Relaxed structures: I41/a BaMoO4(001) on P-31m BaSb2O6(10-12)

2 cells of BaMoO4(001) on 1 of BaSb2O6(10-12), with [100] along [1-210]; the film is strained by −2.9% and −4.9% in the plane and +4.3% along its normal. The learned potential PET-MAD placed the film on the substrate, for up to three pairs of terminations. DFT then relaxed up to 6 Å on each side of the interface, with the rest of the substrate held and the rest of the film rigid, and the same atoms of each slab alone.

The interface (20 Ba, 12 Mo, 96 O and 16 Sb atoms), relaxed in r2SCAN+rVV10:
144
Lattice="5.3134 0 0 0 10.8561 0 0 0 53.76" pbc="T T F"
O 3.589 7.866 7.452
O 2.026 0.107 7.686
Sb 2.525 9.164 8.236
O 4.271 1.929 8.479
Ba 2.63 5.605 8.731
O 1.647 2.902 9.049
O 1.196 8.096 9.002
Sb 2.659 1.177 9.314
O 3.315 10.125 9.745
O 4.701 4.423 10.007
Sb 5.296 2.485 10.085
O 1.019 0.794 10.388
O 3.656 1.75 10.972
O 1.655 5.806 11.041
Ba 0.086 9.241 11.091
O 4.281 6.736 11.57
Sb 5.306 5.031 11.832
O 0.608 3.155 11.895
O 2.041 8.22 12.543
Sb 2.66 6.333 12.678
O 3.678 4.64 12.927
Ba 2.657 2.208 13.48
O 1.021 5.542 13.492
O 4.292 9.729 13.468
O 1.636 10.632 14.032
Sb 2.657 8.936 14.293
O 3.271 7.041 14.43
O 4.699 1.275 14.97
Sb 0 10.236 15.107
O 1.021 8.541 15.368
O 1.636 2.774 15.909
Ba 0 6.109 15.921
O 3.678 9.443 15.932
O 4.292 3.677 16.473
Sb 0 1.981 16.734
O 0.615 0.086 16.87
O 2.042 5.176 17.411
Sb 2.657 3.281 17.548
O 3.678 1.585 17.809
O 4.292 6.675 18.349
O 1.021 2.488 18.373
Ba 2.657 10.01 18.361
O 1.636 7.578 18.914
Sb 2.657 5.882 19.175
O 3.271 3.987 19.311
O 4.699 9.077 19.852
Sb 0 7.182 19.988
O 1.021 5.486 20.249
Ba 0 3.054 20.802
O 3.678 6.389 20.814
O 1.636 10.576 20.79
O 4.281 0.627 21.351
Sb 5.31 9.786 21.597
O 0.611 7.896 21.737
Sb 2.66 0.233 22.441
O 2.029 2.112 22.407
O 3.696 9.399 22.705
O 1.022 10.289 23.217
Ba 2.584 6.972 23.278
O 4.324 3.438 23.365
O 1.665 4.459 23.971
Sb 2.663 2.743 24.216
O 3.245 0.836 24.267
O 4.609 5.881 24.604
Sb 5.313 4.048 24.982
O 1.031 2.365 25.314
O 1.293 7.952 25.289
Ba 0.017 10.49 25.538
O 3.706 3.259 25.86
Sb 5.309 6.928 26.125
O 3.975 8.216 26.395
O 0.484 5.062 26.694
O 2.088 10.581 27.676
O 4.852 0.755 28.059
O 0.507 7.22 28.11
O 2.976 5.636 28.179
Ba 3.777 3.12 28.615
Mo 1.015 0.309 28.933
Ba 3.592 8.584 28.915
Mo 1.438 5.874 28.972
O 0.72 4.35 29.502
O 1.788 1.663 29.776
O 0.612 9.755 29.926
O 1.914 6.767 30.392
O 4.474 1.661 31.047
O 4.508 7.087 31.082
O 3.341 4.416 31.198
O 3.215 9.927 31.218
Ba 1.143 3.163 32.089
Mo 3.832 5.844 32.137
Mo 3.84 0.434 32.151
Ba 1.136 8.554 32.231
O 2.559 1.102 33.168
O 5.155 5.278 33.166
O 2.559 6.53 33.168
O 5.155 10.706 33.166
O 5.156 2.565 34.427
O 2.559 3.819 34.429
O 5.156 7.993 34.427
O 2.559 9.247 34.429
Ba 1.2 0.477 35.444
Mo 3.858 3.192 35.45
Ba 1.2 5.905 35.444
Mo 3.858 8.62 35.45
O 3.215 1.906 36.475
O 4.498 4.481 36.473
O 3.215 7.334 36.475
O 4.498 9.909 36.473
O 0.557 1.91 37.703
O 1.843 4.484 37.711
O 0.557 7.338 37.703
O 1.843 9.912 37.711
Ba 3.86 0.478 38.739
Mo 1.201 3.193 38.73
Ba 3.86 5.906 38.739
Mo 1.201 8.621 38.73
O 2.499 2.564 39.752
O 5.216 3.816 39.754
O 2.499 7.992 39.752
O 5.216 9.244 39.754
O 5.216 1.105 41.015
O 2.499 5.279 41.014
O 5.216 6.533 41.015
O 2.499 10.707 41.014
Mo 1.203 0.483 42.034
Ba 3.861 3.195 42.031
Mo 1.203 5.911 42.034
Ba 3.861 8.623 42.031
O 1.817 1.807 43.031
O 0.577 4.603 43.044
O 1.817 7.235 43.031
O 0.577 10.031 43.044
O 4.519 1.836 44.32
O 3.181 4.593 44.281
O 4.519 7.264 44.32
O 3.181 10.021 44.281
Mo 3.851 0.485 45.269
Ba 1.209 3.202 45.326
Mo 3.851 5.913 45.269
Ba 1.209 8.63 45.326
O 2.573 1.132 46.278
O 5.115 5.239 46.277
O 2.573 6.56 46.278
O 5.115 10.667 46.277

The strained slab of I41/a BaMoO4(001) alone (12 Ba, 12 Mo and 48 O atoms), relaxed in r2SCAN+rVV10:
72
Lattice="5.3134 0 0 0 10.8561 0 0 0 32" pbc="T T F"
O 0.183 1.279 6.853
O 2.686 5.358 6.88
O 0.171 6.694 6.851
O 2.694 10.792 6.884
Ba 3.801 3.072 7.776
Ba 3.802 8.5 7.775
Mo 1.326 0.425 7.867
Mo 1.321 5.849 7.864
O 0.616 4.375 8.593
O 0.616 9.805 8.587
O 1.962 7.015 9.043
O 1.967 1.584 9.053
O 4.548 1.706 10.008
O 4.545 7.135 10.007
O 3.292 4.503 10.068
O 3.293 9.929 10.069
Mo 3.85 0.45 11.039
Mo 3.85 5.878 11.039
Ba 1.176 3.185 11.059
Ba 1.176 8.613 11.057
O 2.56 1.101 12.063
O 5.156 5.277 12.061
O 2.56 6.529 12.063
O 5.156 10.705 12.061
O 5.157 2.564 13.322
O 2.561 3.818 13.324
O 5.157 7.992 13.322
O 2.561 9.246 13.324
Ba 1.201 0.477 14.339
Mo 3.859 3.191 14.345
Ba 1.201 5.905 14.339
Mo 3.859 8.619 14.345
O 3.216 1.905 15.37
O 4.499 4.48 15.367
O 3.216 7.333 15.37
O 4.499 9.908 15.367
O 0.558 1.909 16.598
O 1.844 4.483 16.606
O 0.558 7.337 16.598
O 1.844 9.911 16.606
Ba 3.861 0.477 17.634
Mo 1.202 3.193 17.625
Ba 3.861 5.905 17.634
Mo 1.202 8.621 17.625
O 2.5 2.563 18.647
O 5.217 3.815 18.649
O 2.5 7.991 18.647
O 5.217 9.243 18.649
O 5.217 1.104 19.91
O 2.501 5.278 19.909
O 5.217 6.532 19.91
O 2.501 10.706 19.909
Mo 1.204 0.482 20.929
Ba 3.862 3.194 20.925
Mo 1.204 5.91 20.929
Ba 3.862 8.623 20.925
O 1.818 1.806 21.925
O 0.578 4.602 21.939
O 1.818 7.234 21.925
O 0.578 10.03 21.939
O 4.52 1.836 23.215
O 3.182 4.592 23.176
O 4.52 7.264 23.215
O 3.182 10.02 23.176
Mo 3.852 0.484 24.164
Ba 1.21 3.202 24.221
Mo 3.852 5.913 24.164
Ba 1.21 8.63 24.221
O 2.574 1.131 25.173
O 5.116 5.239 25.172
O 2.574 6.559 25.173
O 5.116 10.666 25.172
